Relaxed crystal structures

Ba4Bi2I (I-42d), relaxed in r2SCAN:
{"group": "I-42d", "cell": {"a": 10.586, "c": 10.865}, "sites": [["Ba", "16e", 0.0781, 0.3213, 0.936], ["Bi", "8d", 0.3679, 0.25, 0.125], ["I", "4a", 0, 0, 0]]}

Ba4Bi2Te (I-42d), no spin, relaxed in r2SCAN:
{"group": "I-42d", "cell": {"a": 10.641, "c": 10.609}, "sites": [["Ba", "16e", 0.072, 0.3209, 0.9423], ["Bi", "8d", 0.371, 0.25, 0.125], ["Te", "4a", 0, 0, 0]]}

Ti4NiBi2 (I4/mcm), no spin, relaxed in r2SCAN:
{"group": "I4/mcm", "cell": {"a": 10.63, "c": 4.779}, "sites": [["Ti", "16k", 0.0802, 0.1966, 0], ["Ni", "4a", 0, 0, 0.25], ["Bi", "8h", 0.1423, 0.6423, 0]]}

Ti4PtBi2 (I4/mcm), relaxed in r2SCAN:
{"group": "I4/mcm", "cell": {"a": 10.575, "c": 5.167}, "sites": [["Ti", "16k", 0.0857, 0.2062, 0], ["Pt", "4a", 0, 0, 0.25], ["Bi", "8h", 0.1412, 0.6412, 0]]}

Sc4PtBi2 (I4/mcm), relaxed in r2SCAN:
{"group": "I4/mcm", "cell": {"a": 11.157, "c": 5.533}, "sites": [["Sc", "16k", 0.0804, 0.1998, 0], ["Pt", "4a", 0, 0, 0.25], ["Bi", "8h", 0.1454, 0.6454, 0]]}

Zr4IrBi2 (I4/mcm), relaxed in r2SCAN:
{"group": "I4/mcm", "cell": {"a": 11.213, "c": 5.362}, "sites": [["Zr", "16k", 0.0837, 0.2022, 0], ["Ir", "4a", 0, 0, 0.25], ["Bi", "8h", 0.142, 0.642, 0]]}

Hf4SiBi2 (I4/mcm), relaxed in r2SCAN:
{"group": "I4/mcm", "cell": {"a": 10.982, "c": 5.191}, "sites": [["Hf", "16k", 0.0834, 0.1999, 0], ["Si", "4a", 0, 0, 0.25], ["Bi", "8h", 0.1395, 0.6395, 0]]}
